Relaxed point defects in Be2CuGaTe4 (I-4)

Each is one defect in a periodic cell, named by the atoms that it adds and removes. Nearby atoms may have rearranged, and its site needn't be the most stable one. Unless it was free, the lattice is the bulk crystal's, which may come from another functional.

One Te vacancy (Be12Cu6Ga6Te23, charge +2), relaxed in r2SCAN:
47
Lattice="2.9213 -8.764 -5.8209 2.9213 8.764 -5.8209 8.764 -2.9213 5.8209" pbc="T T T"
Be 5.835 -2.979 -8.715
Te 4.406 -1.587 -7.291
Te 7.284 -4.275 -7.235
Te 10.29 -1.59 -7.175
Te 4.43 4.276 -7.204
Cu 5.829 -5.855 -5.871
Be 8.755 -2.96 -5.809
Cu 5.578 -0.304 -5.528
Te 7.418 -7.252 -4.444
Te 4.263 -4.416 -4.449
Te 10.092 -4.446 -4.411
Te 13.239 -1.474 -4.415
Te 7.467 -1.441 -4.396
Te 10.152 1.424 -4.363
Te 4.268 1.466 -4.416
Te 7.408 4.466 -4.364
Te 4.191 7.244 -4.429
Ga 6.15 -9.153 -3.262
Be 2.531 -5.517 -3.25
Be 8.783 -5.874 -2.892
Ga 5.795 -2.891 -2.913
Ga 11.623 -2.933 -2.898
Be 2.914 0.024 -2.931
Be 8.766 0.011 -2.877
Ga 5.854 2.906 -2.888
Te 7.286 -4.53 -1.466
Te 10.211 -7.193 -1.432
Te 10.178 -1.356 -1.402
Te 4.344 -1.309 -1.43
Te 1.482 1.353 -1.448
Te 7.351 1.351 -1.413
Te 10.204 4.497 -1.401
Cu 8.796 -8.728 0.001
Be 11.683 -5.827 -0.037
Cu 8.723 -2.952 -0.02
Cu 2.945 -2.87 -0.003
Be 5.867 0.003 -0.028
Be 11.67 -0.008 -0.012
Cu 8.773 2.92 0.004
Be 6.178 -5.527 0.364
Te 10.357 -4.333 1.379
Te 7.175 -1.492 1.401
Te 10.354 1.488 1.393
Ga 8.816 -5.786 2.932
Be 5.894 -2.907 2.937
Ga 8.766 0.006 2.874
Be 8.778 -2.886 5.77

One Te vacancy (Be12Cu6Ga6Te23, charge +1, atomic moments summing to 0.5 μB), relaxed in r2SCAN:
47
Lattice="2.9213 -8.764 -5.8209 2.9213 8.764 -5.8209 8.764 -2.9213 5.8209" pbc="T T T"
Be 5.878 -2.945 -8.782
Ga 8.641 0.087 -8.608
Te 4.418 -1.599 -7.313
Te 7.283 -4.267 -7.247
Te 10.25 -1.569 -7.231
Te 4.436 4.254 -7.219
Cu 5.879 -5.873 -5.854
Be 8.807 -2.949 -5.843
Cu 5.611 -0.296 -5.573
Te 4.286 -4.42 -4.457
Te 7.399 -7.292 -4.39
Te 10.104 -4.453 -4.42
Te 13.266 -1.475 -4.431
Te 7.481 -1.447 -4.417
Te 10.16 1.397 -4.381
Te 4.281 1.451 -4.422
Te 7.412 4.449 -4.394
Te 4.274 7.265 -4.419
Be 2.578 -5.55 -3.241
Be 8.773 -5.892 -2.94
Ga 5.817 -2.891 -2.923
Ga 11.648 -2.937 -2.936
Be 2.928 0.01 -2.925
Be 8.759 0.007 -2.881
Ga 5.859 2.913 -2.889
Te 7.299 -4.536 -1.47
Te 10.213 -7.199 -1.443
Te 10.19 -1.368 -1.421
Te 4.356 -1.326 -1.426
Te 1.499 1.337 -1.437
Te 7.334 1.334 -1.403
Te 10.193 4.505 -1.424
Cu 8.79 -8.777 -0.035
Be 11.694 -5.84 -0.049
Cu 8.734 -2.958 -0.022
Cu 2.943 -2.895 -0.028
Be 0.039 -0.029 -0.027
Be 5.834 0.002 0.021
Be 11.676 -0.022 -0.017
Cu 8.781 2.91 -0.014
Be 6.171 -5.565 0.337
Te 10.364 -4.348 1.38
Te 7.178 -1.507 1.398
Te 10.36 1.478 1.384
Ga 8.804 -5.8 2.926
Be 5.85 -2.888 2.927
Ga 8.778 -0.015 2.875

One Be vacancy (Be11Cu6Ga6Te24, charge -2), loosely relaxed in r2SCAN:
47
Lattice="2.9213 -8.764 -5.8209 2.9213 8.764 -5.8209 8.764 -2.9213 5.8209" pbc="T T T"
Be 5.841 -2.904 -8.724
Ga 8.721 0.015 -8.663
Te 4.408 -1.544 -7.259
Te 7.28 -4.271 -7.242
Te 10.262 -1.594 -7.244
Te 7.308 1.612 -7.245
Te 4.398 4.239 -7.233
Cu 5.884 0.034 -5.853
Cu 5.818 -5.809 -5.806
Be 2.983 -2.898 -5.805
Be 8.774 -2.922 -5.819
Be 14.554 -2.922 -5.794
Cu 11.713 -0.048 -5.812
Be 8.789 2.856 -5.821
Cu 5.813 5.821 -5.841
Te 7.407 -7.285 -4.398
Te 4.235 -4.402 -4.404
Te 10.083 -4.43 -4.4
Te 7.449 -1.406 -4.42
Te 13.315 -1.416 -4.396
Te 4.257 1.431 -4.414
Te 10.138 1.413 -4.393
Te 7.445 4.406 -4.429
Te 4.267 7.269 -4.402
Ga 5.826 -2.945 -3.007
Ga 11.731 -2.881 -3.006
Be 8.75 -5.851 -2.896
Be 2.918 0.005 -2.899
Be 8.792 -0.002 -2.905
Ga 5.847 2.929 -2.938
Be 8.761 5.831 -2.905
Ga 11.71 2.871 -2.84
Te 10.199 -7.174 -1.397
Te 7.318 -4.494 -1.428
Te 4.365 -1.36 -1.431
Te 10.216 -1.355 -1.425
Te 1.474 1.344 -1.406
Te 7.325 1.338 -1.424
Te 10.19 4.499 -1.427
Cu 8.772 -2.931 -0.016
Be 5.826 -0.002 0.003
Be 11.687 0.052 -0.006
Cu 8.752 2.926 -0.006
Te 10.338 -4.355 1.433
Te 7.182 -1.498 1.409
Te 10.324 1.495 1.427
Ga 8.747 0.008 2.927

One Ga vacancy (Be12Cu6Ga5Te24, charge -3), relaxed in r2SCAN:
47
Lattice="2.9213 -8.764 -5.8209 2.9213 8.764 -5.8209 8.764 -2.9213 5.8209" pbc="T T T"
Be 5.84 2.924 -8.702
Be 5.889 -2.957 -8.647
Te 7.339 -4.286 -7.32
Te 10.243 -1.587 -7.251
Te 4.406 -1.573 -7.241
Te 7.285 1.581 -7.213
Te 4.406 4.255 -7.208
Cu 5.879 -5.782 -5.877
Be 8.66 -2.939 -5.871
Be 2.924 -2.92 -5.821
Cu 5.766 0.046 -5.777
Cu 11.672 -0.008 -5.834
Be 2.943 2.838 -5.752
Te 10.105 -4.413 -4.453
Te 7.444 -7.267 -4.45
Te 4.255 -4.428 -4.404
Te 7.418 -1.398 -4.418
Te 13.261 -1.443 -4.398
Te 10.092 1.415 -4.406
Te 4.275 7.268 -4.409
Te 4.295 1.512 -4.318
Te 7.406 4.345 -4.331
Be 2.981 0.048 -2.983
Be 8.736 5.788 -2.97
Ga 5.855 -8.739 -2.929
Be 8.775 -5.831 -2.944
Ga 5.846 -2.891 -2.934
Ga 11.643 -2.939 -2.891
Ga 11.684 2.894 -2.916
Be 8.698 0.029 -2.828
Te 7.339 -4.505 -1.452
Te 7.264 1.371 -1.495
Te 10.205 -7.192 -1.437
Te 4.355 -1.344 -1.426
Te 10.185 -1.332 -1.424
Te 1.499 1.346 -1.423
Te 10.198 4.477 -1.41
Be 5.943 0.014 -0.062
Cu 2.994 -2.96 0.031
Cu 8.766 -2.931 -0.017
Be 0.015 -0.008 -0.006
Cu 8.738 2.837 -0.039
Be 5.829 -5.753 0.059
Te 10.343 -4.359 1.415
Te 7.184 -1.518 1.422
Te 10.367 1.508 1.42
Ga 8.788 -0.011 2.863

One Ga vacancy (Be12Cu6Ga5Te24, charge -2, atomic moments summing to 0.7 μB), relaxed in r2SCAN:
47
Lattice="2.9213 -8.764 -5.8209 2.9213 8.764 -5.8209 8.764 -2.9213 5.8209" pbc="T T T"
Be 5.887 -2.951 -8.686
Be 5.847 2.926 -8.709
Te 7.319 -4.287 -7.302
Te 4.416 -1.565 -7.235
Te 10.242 -1.58 -7.248
Te 7.278 1.589 -7.209
Te 4.41 4.252 -7.21
Cu 5.879 -5.787 -5.867
Be 8.676 -2.936 -5.877
Be 2.927 -2.921 -5.831
Cu 5.762 0.06 -5.771
Be 2.952 2.828 -5.784
Cu 5.922 5.789 -5.782
Te 7.43 -7.271 -4.434
Te 4.259 -4.424 -4.411
Te 10.104 -4.408 -4.436
Te 7.404 -1.398 -4.425
Te 13.269 -1.433 -4.406
Te 10.091 1.42 -4.413
Te 4.281 7.257 -4.412
Te 4.298 1.521 -4.287
Te 7.39 4.321 -4.295
Be 2.969 0.04 -2.983
Be 8.724 5.794 -2.972
Ga 5.841 -8.747 -2.917
Be 8.771 -5.836 -2.935
Ga 5.846 -2.899 -2.933
Ga 11.662 -2.925 -2.9
Be 8.708 0.033 -2.871
Ga 11.689 2.893 -2.922
Te 7.301 1.365 -1.455
Te 10.209 -7.197 -1.439
Te 7.337 -4.5 -1.447
Te 4.351 -1.356 -1.422
Te 10.173 -1.337 -1.429
Te 1.498 1.347 -1.424
Te 10.209 4.482 -1.417
Be 5.91 0.013 -0.058
Cu 8.755 -8.767 -0.013
Be 5.82 -5.747 0.048
Cu 8.765 -2.93 -0.013
Be 0.02 -0.007 -0.01
Cu 8.751 2.861 -0.031
Te 10.345 -4.358 1.41
Te 7.18 -1.517 1.415
Te 10.372 1.493 1.405
Ga 8.782 -0.015 2.866

One interstitial Te atom (Be12Cu6Ga6Te25, charge -2), loosely relaxed in r2SCAN:
49
Lattice="2.9213 -8.764 -5.8209 2.9213 8.764 -5.8209 8.764 -2.9213 5.8209" pbc="T T T"
Be 5.993 -2.79 -8.732
Te 4.38 -1.533 -7.259
Te 4.471 4.186 -7.345
Te 7.247 -4.245 -7.231
Te 10.182 -1.552 -7.207
Te 7.281 1.637 -7.245
Cu 5.839 0.028 -5.879
Cu 5.819 -5.833 -5.837
Be 8.671 -2.841 -5.799
Be 8.721 2.971 -5.782
Cu 5.795 5.811 -5.844
Cu 11.53 -0.073 -5.656
Be 2.902 2.777 -5.73
Te 4.249 -4.343 -4.484
Te 7.46 -7.15 -4.377
Te 10.003 -4.311 -4.415
Te 7.362 -1.372 -4.387
Te 13.307 -1.422 -4.446
Te 4.287 1.339 -4.352
Te 7.32 4.385 -4.372
Te 4.389 7.412 -4.374
Te 9.987 1.452 -4.311
Te 11.706 -7.24 -3.241
Be 2.993 -5.806 -3.008
Ga 11.686 -2.884 -2.982
Ga 5.918 -8.631 -2.905
Ga 5.759 -2.865 -2.894
Ga 5.803 2.883 -2.868
Ga 11.664 2.929 -2.871
Be 8.638 5.823 -2.899
Be 8.696 -5.733 -2.799
Be 2.881 -0.002 -2.791
Be 8.69 0.014 -2.832
Te 7.241 -4.402 -1.396
Te 10.199 -1.365 -1.449
Te 4.296 -1.335 -1.386
Te 1.469 1.325 -1.378
Te 10.126 4.549 -1.439
Te 7.281 1.322 -1.326
Te 9.829 -7.008 -1.075
Be 11.571 -5.749 0.036
Be 0.017 -0.008 -0.023
Cu 8.686 -2.827 0.085
Be 5.771 -0.014 0.074
Cu 8.684 2.944 0.054
Te 11.034 1.992 0.9
Te 10.296 -4.275 1.488
Te 6.917 -1.563 1.454
Ga 9.654 -0.862 1.799

One interstitial Te atom (Be12Cu6Ga6Te25, charge -1, atomic moments summing to 0.7 μB), loosely relaxed in r2SCAN:
49
Lattice="2.9213 -8.764 -5.8209 2.9213 8.764 -5.8209 8.764 -2.9213 5.8209" pbc="T T T"
Be 6.043 -2.794 -8.755
Te 4.534 4.244 -7.389
Te 4.397 -1.561 -7.281
Te 7.263 -4.242 -7.231
Te 10.179 -1.554 -7.198
Te 7.277 1.646 -7.243
Cu 5.821 -5.823 -5.865
Cu 5.831 0.021 -5.881
Be 3.096 2.867 -5.912
Be 8.686 -2.854 -5.786
Be 8.72 2.989 -5.78
Cu 5.817 5.843 -5.834
Cu 11.521 -0.058 -5.662
Te 4.264 -4.348 -4.498
Te 13.296 -1.415 -4.45
Te 7.443 -7.131 -4.376
Te 10.03 -4.297 -4.378
Te 7.364 -1.372 -4.391
Te 4.248 1.355 -4.389
Te 7.291 4.362 -4.367
Te 4.396 7.431 -4.385
Te 9.985 1.461 -4.317
Te 11.708 -7.303 -3.254
Be 3.012 -5.814 -3.032
Ga 5.921 -8.622 -2.893
Ga 5.771 -2.866 -2.909
Ga 11.704 -2.873 -2.948
Ga 5.773 2.864 -2.878
Ga 11.64 2.935 -2.878
Be 8.588 5.761 -2.865
Be 8.669 -5.684 -2.786
Be 2.903 -0.044 -2.827
Be 8.689 0.025 -2.842
Te 4.313 -1.326 -1.403
Te 10.219 -1.309 -1.418
Te 1.519 1.264 -1.389
Te 10.116 4.53 -1.422
Te 7.262 -4.343 -1.349
Te 7.285 1.333 -1.334
Te 9.81 -6.997 -1.109
Be 11.578 -5.774 0.008
Be 5.762 0.016 0.052
Cu 8.681 2.897 0.118
Cu 8.726 -2.727 0.179
Te 11.056 1.916 0.924
Te 10.308 -4.311 1.474
Te 6.804 -1.593 1.474
Ga 9.385 -0.968 1.97
Be 8.762 -2.932 5.791

One interstitial Be atom (Be13Cu6Ga6Te24, charge +1, atomic moments summing to 0.6 μB), relaxed in r2SCAN:
49
Lattice="2.9213 -8.764 -5.8209 2.9213 8.764 -5.8209 8.764 -2.9213 5.8209" pbc="T T T"
Ga 8.524 -0.006 -8.816
Be 5.83 -2.942 -8.713
Te 4.387 -1.581 -7.252
Te 10.128 -1.621 -7.347
Te 7.186 1.6 -7.254
Te 4.391 4.253 -7.305
Te 7.29 -4.289 -7.23
Be 8.74 2.89 -5.851
Cu 5.804 5.809 -5.867
Cu 5.826 -5.821 -5.834
Cu 5.806 -0.007 -5.832
Be 2.955 2.927 -5.845
Be 8.692 -2.974 -5.724
Be 2.975 -2.866 -5.727
Te 13.21 -1.426 -4.495
Te 10.091 1.375 -4.49
Te 7.375 4.372 -4.47
Te 4.165 7.179 -4.474
Te 4.277 -4.422 -4.4
Te 10.112 -4.418 -4.415
Te 7.4 -1.418 -4.419
Te 4.231 1.406 -4.406
Te 7.475 -7.331 -4.313
Be 2.868 -5.837 -2.97
Ga 11.644 2.888 -2.97
Be 8.692 5.757 -2.971
Be 8.774 -5.749 -2.871
Ga 5.837 -2.904 -2.888
Ga 11.663 -2.896 -2.919
Be 2.941 -0.029 -2.878
Be 8.764 -0.005 -2.934
Ga 5.832 2.887 -2.939
Be 8.782 -8.774 -2.677
Te 10.242 -7.123 -1.473
Te 10.145 4.486 -1.487
Te 7.313 -4.486 -1.392
Te 4.332 -1.362 -1.404
Te 10.183 -1.322 -1.412
Te 7.332 1.332 -1.437
Te 1.594 1.216 -1.302
Cu 8.734 -8.78 -0.25
Be 5.842 -0.015 -0.06
Cu 8.809 -2.948 -0.029
Cu 8.747 2.919 -0.036
Be 11.625 5.793 -0.028
Te 10.434 1.564 1.321
Te 10.337 -4.342 1.44
Te 7.127 -1.451 1.484
Ga 9.02 -0.007 2.92

One interstitial Ga atom (Be12Cu6Ga7Te24, charge +3), relaxed in r2SCAN:
49
Lattice="2.9213 -8.764 -5.8209 2.9213 8.764 -5.8209 8.764 -2.9213 5.8209" pbc="T T T"
Ga 8.489 -0.027 -8.786
Be 5.772 2.928 -8.771
Be 5.817 -2.927 -8.716
Te 10.04 -1.717 -7.291
Te 4.394 -1.559 -7.258
Te 4.381 4.255 -7.277
Te 7.282 -4.29 -7.248
Te 7.191 1.595 -7.249
Cu 5.748 -5.771 -5.898
Cu 5.804 5.819 -5.869
Cu 5.818 -0.002 -5.827
Be 2.943 2.913 -5.84
Be 8.741 2.887 -5.842
Be 8.608 -3.036 -5.641
Be 3.071 -2.782 -5.633
Te 13.204 -1.426 -4.486
Te 10.106 1.387 -4.504
Te 7.371 4.372 -4.482
Te 4.177 7.203 -4.491
Te 7.415 -7.308 -4.395
Te 4.282 -4.416 -4.361
Te 10.116 -4.426 -4.411
Te 7.376 -1.421 -4.393
Te 4.238 1.414 -4.417
Ga 5.831 2.89 -2.956
Ga 11.659 2.874 -2.964
Be 8.797 -5.728 -2.878
Ga 5.838 -2.903 -2.88
Ga 11.65 -2.891 -2.918
Be 2.964 0.003 -2.885
Be 8.768 -0.002 -2.949
Be 8.68 5.675 -2.933
Ga 8.784 -8.812 -2.681
Te 7.35 1.356 -1.473
Te 10.166 4.46 -1.464
Te 10.367 -7.077 -1.414
Te 7.304 -4.503 -1.393
Te 4.345 -1.362 -1.397
Te 10.181 -1.305 -1.428
Te 1.509 1.281 -1.367
Cu 8.738 -8.786 -0.214
Cu 8.891 -3.021 -0.115
Be 5.882 -0.003 -0.12
Cu 8.74 2.91 -0.03
Be 11.6 5.812 -0.023
Te 10.388 1.538 1.339
Te 7.239 -1.496 1.408
Te 10.35 -4.33 1.471
Ga 9.006 0.024 2.889

One interstitial Ga atom (Be12Cu6Ga7Te24, charge +2, atomic moments summing to 0.7 μB), relaxed in r2SCAN:
49
Lattice="2.9213 -8.764 -5.8209 2.9213 8.764 -5.8209 8.764 -2.9213 5.8209" pbc="T T T"
Ga 8.554 -0.018 -8.779
Be 5.785 2.93 -8.757
Be 5.819 -2.923 -8.725
Te 7.253 -4.298 -7.253
Te 4.417 -1.543 -7.259
Te 4.379 4.26 -7.269
Te 10.043 -1.732 -7.245
Te 7.211 1.594 -7.249
Cu 5.744 -5.795 -5.887
Cu 5.81 5.821 -5.859
Cu 5.828 0.007 -5.819
Be 2.934 2.912 -5.838
Be 8.744 2.897 -5.841
Be 8.6 -3.041 -5.675
Be 3.068 -2.792 -5.68
Te 13.229 -1.427 -4.474
Te 10.095 1.393 -4.479
Te 7.386 4.383 -4.462
Te 4.194 7.216 -4.475
Te 7.373 -7.262 -4.446
Te 4.272 -4.416 -4.375
Te 10.1 -4.439 -4.411
Te 7.375 -1.429 -4.387
Te 4.242 1.417 -4.416
Be 8.785 -5.772 -2.885
Ga 5.828 -2.916 -2.88
Ga 11.666 -2.906 -2.936
Be 2.947 0.007 -2.892
Be 8.767 -0.006 -2.937
Ga 5.829 2.9 -2.944
Be 8.715 5.721 -2.941
Ga 8.771 -8.8 -2.682
Te 7.338 1.348 -1.462
Te 10.174 4.462 -1.462
Te 10.367 -7.068 -1.378
Te 7.311 -4.509 -1.408
Te 4.338 -1.357 -1.406
Te 10.199 -1.325 -1.444
Te 1.493 1.292 -1.393
Cu 8.738 -8.786 -0.156
Cu 8.871 -3.005 -0.109
Be 5.861 -0.005 -0.093
Cu 8.742 2.911 -0.031
Be 11.623 5.814 -0.028
Te 10.359 -4.33 1.444
Te 7.25 -1.538 1.355
Te 10.374 1.524 1.352
Ga 8.746 -5.877 2.856
Ga 8.937 0.004 2.88

Te in place of one Cu atom (Be12Cu5Ga6Te25, charge +3), loosely relaxed in r2SCAN:
48
Lattice="2.9213 -8.764 -5.8209 2.9213 8.764 -5.8209 8.764 -2.9213 5.8209" pbc="T T T"
Be 5.835 -0.017 -11.629
Be 5.91 -2.991 -8.783
Te 4.194 -1.787 -7.418
Te 7.517 1.787 -7.413
Te 7.273 -4.268 -7.213
Te 10.293 -1.579 -7.234
Te 4.415 4.29 -7.239
Be 8.844 -2.991 -5.906
Cu 5.837 -5.859 -5.835
Te 5.843 0.003 -5.845
Cu 11.687 -0.005 -5.803
Be 8.839 2.974 -5.689
Te 7.444 -7.264 -4.452
Te 10.11 -4.462 -4.423
Te 4.256 -4.428 -4.438
Te 13.282 -1.426 -4.411
Te 10.13 1.412 -4.385
Te 7.436 4.462 -4.41
Te 4.255 7.257 -4.412
Te 7.652 -1.689 -4.228
Te 4.015 1.665 -4.235
Ga 5.951 -8.858 -3.019
Ga 11.6 -2.836 -3.014
Be 8.748 -5.86 -2.909
Be 2.86 -5.782 -2.943
Be 8.827 0.045 -2.854
Ga 11.675 2.936 -2.896
Ga 5.928 3.004 -2.859
Ga 5.742 -2.995 -2.833
Be 2.832 -0.049 -2.845
Te 10.173 -7.206 -1.432
Te 7.339 -4.509 -1.399
Te 10.195 -1.358 -1.384
Te 4.345 -1.322 -1.415
Te 1.459 1.342 -1.384
Te 7.33 1.327 -1.432
Te 10.201 4.501 -1.407
Be 11.637 0.085 -0.084
Cu 2.924 -2.912 -0.011
Cu 8.753 -2.92 0.016
Be 5.86 -0.004 -0.002
Cu 8.766 2.913 -0.047
Be 11.585 -5.902 0.087
Te 10.318 -4.349 1.417
Te 7.18 -1.496 1.404
Te 10.311 1.497 1.409
Be 5.878 -2.913 2.923
Ga 8.747 -0.03 2.909

Te in place of one Cu atom (Be12Cu5Ga6Te25, charge +1), loosely relaxed in r2SCAN:
48
Lattice="2.9213 -8.764 -5.8209 2.9213 8.764 -5.8209 8.764 -2.9213 5.8209" pbc="T T T"
Be 5.945 -2.939 -8.795
Te 4.192 -1.796 -7.46
Te 10.27 -1.565 -7.301
Te 7.342 1.638 -7.32
Te 4.449 4.311 -7.274
Te 7.297 -4.242 -7.222
Be 8.878 -2.973 -5.919
Cu 5.846 -5.838 -5.848
Be 14.574 -2.932 -5.801
Cu 11.652 -0.036 -5.821
Te 5.384 -0.488 -5.261
Te 7.454 -7.244 -4.457
Te 4.261 -4.411 -4.452
Te 7.459 4.442 -4.458
Te 10.157 -4.445 -4.437
Te 13.286 -1.396 -4.422
Te 10.117 1.425 -4.416
Te 4.284 7.295 -4.426
Te 7.753 -1.711 -4.189
Te 3.973 1.741 -4.173
Ga 5.86 -8.704 -2.952
Ga 11.652 -2.818 -3.003
Be 2.974 -5.816 -2.924
Be 8.76 -5.839 -2.917
Ga 5.814 -2.999 -2.86
Be 8.866 0.049 -2.859
Ga 5.941 3.017 -2.887
Be 2.828 -0.01 -2.832
Te 10.133 -7.241 -1.438
Te 7.363 -4.532 -1.381
Te 4.371 -1.314 -1.428
Te 10.247 -1.327 -1.373
Te 1.428 1.35 -1.365
Te 7.348 1.34 -1.445
Te 10.204 4.514 -1.448
Be 11.683 0.122 -0.089
Cu 8.789 2.928 -0.061
Be 5.862 -5.862 -0.023
Be 11.587 -5.918 0.011
Cu 2.941 -2.888 -0.014
Cu 8.78 -2.918 -0.019
Be 5.863 0.018 -0.006
Te 10.341 -4.34 1.399
Te 7.21 -1.48 1.374
Te 10.342 1.539 1.397
Ga 8.765 -5.827 2.887
Be 5.872 -2.896 2.876
Ga 8.758 0 2.898

Te in place of one Cu atom (Be12Cu5Ga6Te25, charge +2, atomic moments summing to 0.6 μB), loosely relaxed in r2SCAN:
48
Lattice="2.9213 -8.764 -5.8209 2.9213 8.764 -5.8209 8.764 -2.9213 5.8209" pbc="T T T"
Be 5.856 -2.945 -8.738
Te 7.534 1.787 -7.516
Te 4.311 -1.66 -7.309
Te 10.281 -1.603 -7.258
Te 4.4 4.272 -7.253
Te 7.261 -4.26 -7.206
Be 8.859 -3.023 -5.899
Cu 5.827 -5.866 -5.838
Be 14.567 -2.948 -5.81
Cu 11.674 -0.014 -5.835
Te 6.152 0.334 -5.496
Te 7.448 -7.273 -4.457
Te 4.235 -4.428 -4.454
Te 10.133 -4.482 -4.414
Te 13.241 -1.446 -4.423
Te 10.1 1.393 -4.417
Te 7.412 4.412 -4.438
Te 4.236 7.232 -4.435
Te 7.678 -1.753 -4.209
Te 3.929 1.671 -4.195
Ga 5.933 -8.886 -3.05
Be 2.834 -5.797 -2.981
Be 8.764 -5.868 -2.904
Ga 11.644 -2.894 -2.943
Be 8.831 -0.001 -2.862
Ga 11.659 2.913 -2.927
Ga 5.856 2.983 -2.871
Ga 5.746 -3.026 -2.84
Be 2.799 -0.062 -2.827
Te 7.312 1.311 -1.467
Te 10.185 -7.202 -1.416
Te 7.378 -4.484 -1.395
Te 4.344 -1.34 -1.426
Te 10.216 -1.343 -1.378
Te 1.427 1.333 -1.375
Te 10.184 4.482 -1.435
Be 11.613 0.105 -0.055
Cu 8.742 2.894 -0.072
Be 5.92 -5.799 0.047
Be 11.632 -5.848 0.028
Cu 2.914 -2.931 -0.028
Cu 8.778 -2.897 0.016
Be 5.859 -0.011 -0.017
Te 10.314 -4.358 1.413
Te 7.176 -1.5 1.398
Te 10.285 1.532 1.413
Be 5.857 -2.939 2.889
Ga 8.738 -0.016 2.905

Te in place of one Be atom (Be11Cu6Ga6Te25, charge +2), loosely relaxed in r2SCAN:
48
Lattice="2.9213 -8.764 -5.8209 2.9213 8.764 -5.8209 8.764 -2.9213 5.8209" pbc="T T T"
Be 5.831 -2.933 -8.733
Te 7.318 -4.266 -7.302
Te 10.257 -1.618 -7.264
Te 4.404 -1.53 -7.298
Te 7.477 1.301 -6.93
Te 4.183 4.498 -6.933
Cu 5.93 -5.904 -5.948
Be 8.762 -2.936 -5.827
Cu 5.774 -0.105 -5.713
Te 4.536 -4.165 -4.743
Te 13.062 -1.584 -4.675
Te 7.419 -7.269 -4.423
Te 10.065 -4.451 -4.432
Te 7.482 -1.43 -4.368
Te 4.248 1.411 -4.384
Te 10.159 1.41 -4.355
Te 7.443 4.406 -4.416
Te 4.237 7.312 -4.366
Ga 5.91 -8.797 -2.941
Te 2.985 -5.79 -2.902
Be 8.739 -5.849 -2.915
Ga 5.897 -2.864 -2.863
Ga 11.596 -2.948 -2.923
Be 2.916 -0.007 -2.896
Be 8.786 0.017 -2.865
Ga 5.876 2.899 -2.932
Te 10.179 -7.166 -1.431
Te 7.316 -4.526 -1.417
Te 10.192 -1.351 -1.402
Te 4.344 -1.343 -1.41
Te 1.471 1.329 -1.435
Te 7.326 1.33 -1.413
Te 10.159 4.481 -1.432
Cu 8.688 -8.721 -0.097
Be 11.639 -5.755 -0.092
Cu 8.744 -2.94 -0.012
Be 5.844 -0.009 0.006
Cu 8.74 2.906 -0.006
Be 5.932 -5.828 0.098
Cu 2.951 -2.847 0.094
Be 11.595 -0.055 0.111
Te 10.354 -4.338 1.404
Te 7.176 -1.506 1.399
Te 10.291 1.495 1.447
Ga 8.749 -5.776 2.875
Be 5.859 -2.921 2.894
Ga 8.719 -0.016 2.911
Be 8.795 -2.985 5.743

Te in place of one Be atom (Be11Cu6Ga6Te25, charge +1, atomic moments summing to 0.7 μB), loosely relaxed in r2SCAN:
48
Lattice="2.9213 -8.764 -5.8209 2.9213 8.764 -5.8209 8.764 -2.9213 5.8209" pbc="T T T"
Be 5.823 -2.933 -8.74
Te 7.335 -4.268 -7.324
Te 10.283 -1.612 -7.252
Te 4.372 -1.54 -7.317
Te 7.484 1.274 -6.97
Te 4.04 4.525 -6.887
Cu 5.956 -5.949 -6.01
Be 8.779 -2.936 -5.841
Cu 5.762 -0.12 -5.746
Be 8.858 2.877 -5.739
Cu 5.857 5.887 -5.741
Te 4.566 -4.193 -4.819
Te 13.201 -1.465 -4.507
Te 7.419 -7.299 -4.448
Te 10.069 -4.44 -4.427
Te 7.509 -1.399 -4.403
Te 4.232 1.395 -4.406
Te 7.444 4.378 -4.439
Te 4.237 7.308 -4.375
Te 10.168 1.405 -4.346
Ga 5.916 -8.833 -2.95
Ga 5.903 -2.859 -2.952
Ga 11.654 -2.894 -2.994
Ga 5.868 2.881 -2.958
Be 8.731 -5.855 -2.94
Be 2.897 -0.025 -2.912
Be 8.795 0.016 -2.868
Be 8.755 5.829 -2.93
Te 3.329 -5.323 -2.524
Te 7.289 -4.544 -1.452
Te 10.138 -7.177 -1.434
Te 4.332 -1.376 -1.439
Te 10.173 -1.388 -1.418
Te 1.445 1.299 -1.445
Te 7.318 1.319 -1.421
Te 10.127 4.516 -1.409
Be 11.628 -5.776 -0.117
Cu 8.743 -8.773 -0.032
Cu 8.731 -2.982 -0.032
Be 5.837 -0.041 -0.019
Cu 8.726 2.901 -0.004
Be 11.648 5.823 -0.013
Be 11.536 -0.083 0.113
Te 10.336 -4.375 1.404
Te 7.167 -1.536 1.385
Te 10.253 1.47 1.467
Ga 8.691 -5.756 2.908
Ga 8.681 -0.032 2.927

Te in place of one Ga atom (Be12Cu6Ga5Te25, charge +1), loosely relaxed in r2SCAN:
48
Lattice="2.9213 -8.764 -5.8209 2.9213 8.764 -5.8209 8.764 -2.9213 5.8209" pbc="T T T"
Be 5.844 0.007 -11.632
Be 5.819 -2.857 -8.74
Be 5.824 2.916 -8.712
Te 4.375 -1.579 -7.25
Te 10.238 -1.574 -7.24
Te 7.282 1.582 -7.24
Te 4.399 4.267 -7.234
Te 7.064 -4.077 -7.063
Cu 5.852 -0.029 -5.872
Cu 5.793 -5.856 -5.779
Be 8.769 -2.874 -5.776
Cu 11.676 -0.004 -5.832
Te 4.121 1.268 -4.572
Te 7.594 4.596 -4.595
Te 7.434 -7.273 -4.425
Te 4.226 -4.419 -4.382
Te 10.105 -4.422 -4.435
Te 7.409 -1.399 -4.387
Te 13.268 -1.419 -4.418
Te 10.094 1.42 -4.412
Te 4.268 7.281 -4.413
Ga 5.844 -8.752 -2.925
Be 8.79 -5.85 -2.93
Ga 5.836 -2.93 -2.919
Ga 11.69 -2.923 -2.946
Be 2.867 -0.034 -2.9
Be 8.805 -0.043 -2.915
Te 5.842 2.937 -2.879
Ga 11.668 2.912 -2.917
Te 7.362 -4.5 -1.462
Te 10.198 -7.197 -1.426
Te 10.206 -1.377 -1.433
Te 4.368 -1.319 -1.443
Te 1.485 1.341 -1.417
Te 10.205 4.492 -1.404
Te 7.537 1.146 -1.229
Be 5.899 -5.851 -0.051
Cu 2.906 -2.879 -0.053
Be 11.672 -5.856 0.003
Cu 8.765 -2.939 -0.024
Be 11.65 0.017 -0.041
Cu 8.825 2.913 0.046
Be 5.842 -0.052 0.052
Te 10.321 -4.37 1.4
Te 7.214 -1.523 1.43
Te 10.39 1.484 1.448
Ga 8.771 0.003 2.912
Be 5.878 -2.894 2.955
